Relaxed surfaces of MoO2 (Pbcn)

Miller indices refer to the conventional cell with roughly a = 4.8 Å, b = 5.7 Å, c = 4.7 Å. A slab's termination, or an adsorbate's site, needn't be the most stable one. Unless it was free, the lattice is the bulk crystal's, which may come from another functional.

A (110) slab (12 Mo and 24 O atoms), relaxed in RPBE:
36
Lattice="4.797 0 0 0 7.5361 0 0 0 24.9156" pbc="T T F"
O 0.459 3.123 7.312
O 1.94 6.891 7.312
O 2.933 1.879 8.131
O 4.262 5.647 8.131
Mo 3.644 3.708 8.45
Mo 3.552 7.476 8.45
Mo 1.205 2.766 8.983
Mo 1.193 6.534 8.983
O 0.465 0.876 9.131
O 1.934 4.644 9.131
O 4.37 3.381 10.143
O 2.825 7.149 10.143
O 1.969 2.441 11.017
O 0.429 6.209 11.017
O 4.303 1.196 12.048
O 2.892 4.964 12.048
Mo 3.593 3.064 12.144
Mo 3.602 6.832 12.144
Mo 1.204 2.131 12.771
Mo 1.195 5.899 12.771
O 1.905 0.231 12.868
O 0.494 3.999 12.868
O 2.828 2.755 13.899
O 4.368 6.523 13.899
O 0.427 1.814 14.772
O 1.972 5.582 14.772
O 2.863 0.551 15.784
O 4.332 4.319 15.784
Mo 3.592 2.429 15.933
Mo 3.604 6.197 15.933
Mo 1.153 1.488 16.466
Mo 1.245 5.256 16.466
O 1.864 3.317 16.785
O 0.535 7.085 16.785
O 4.338 2.072 17.603
O 2.857 5.84 17.603

A (110) slab with H added as an adsorbate (1 H, 24 Mo and 48 O atoms), relaxed in RPBE with the first 36 atoms held:
73
Lattice="4.797 7.5361 0 -4.797 7.5361 0 0 0 24.9156" pbc="T T F"
O 0.459 3.123 6.062
O -2.857 6.891 6.062
O 1.94 6.891 6.062
O 0.459 10.659 6.062
O -0.535 5.647 6.881
O -1.864 9.415 6.881
O 2.933 9.415 6.881
O -0.535 13.183 6.881
Mo -1.153 3.708 7.2
Mo -1.245 7.476 7.2
Mo 3.552 7.476 7.2
Mo -1.153 11.244 7.2
Mo 1.205 2.766 7.733
Mo -3.604 6.534 7.733
Mo 1.193 6.534 7.733
Mo 1.205 10.302 7.733
O 0.465 0.876 7.881
O -2.863 4.644 7.881
O 1.934 4.644 7.881
O 0.465 8.412 7.881
O -0.427 3.381 8.893
O -1.972 7.149 8.893
O 2.825 7.149 8.893
O -0.427 10.917 8.893
O 0.429 6.209 9.767
O -2.828 9.977 9.767
O 1.969 9.977 9.767
O 0.429 13.745 9.767
O -0.494 1.196 10.798
O -1.905 4.964 10.798
O 2.892 4.964 10.798
O -0.494 8.732 10.798
Mo -1.204 3.064 10.894
Mo -1.195 6.832 10.894
Mo 3.602 6.832 10.894
Mo -1.204 10.6 10.894
Mo 1.209 2.136 11.524
Mo -3.61 5.903 11.532
Mo 1.187 5.904 11.521
Mo 1.21 9.672 11.525
O 0.491 3.999 11.621
O -2.893 7.765 11.629
O 1.905 7.765 11.631
O 0.49 11.534 11.637
O -0.422 6.526 12.659
O -1.965 10.294 12.662
O 2.832 10.277 12.664
O -0.446 14.047 12.693
O 0.427 1.81 13.515
O -2.81 5.581 13.512
O 1.979 5.563 13.51
O 0.428 9.35 13.527
O -0.44 4.33 14.528
O -1.937 8.083 14.534
Mo 3.648 6.208 14.565
O 2.858 8.055 14.613
O -0.484 11.868 14.631
Mo -1.19 2.433 14.676
Mo -1.186 6.203 14.664
Mo -1.213 9.962 14.687
Mo 1.258 5.258 15.208
Mo -3.645 9.023 15.213
Mo 1.17 9.033 15.213
Mo 1.275 12.8 15.22
O 1.868 3.322 15.53
O -4.253 7.092 15.515
O 1.88 10.859 15.529
O 0.554 7.085 15.558
O -0.452 2.067 16.361
O -1.931 5.855 16.357
O -0.449 9.594 16.352
O 2.851 5.769 16.501
H 2.72 6.525 17.099
